Relaxed crystal structures

Cu3TaTe2S2 (Cmm2), relaxed in r2SCAN+rVV10:
{"group": "Cmm2", "cell": {"a": 7.934, "b": 8.201, "c": 5.633}, "sites": [["Cu", "2a", 0, 0, 0], ["Cu", "4c", 0.25, 0.25, 0.4694], ["Ta", "2a", 0, 0, 0.4904], ["Te", "4d", 0.2742, 0, 0.7556], ["S", "4e", 0, 0.2285, 0.2514]]}
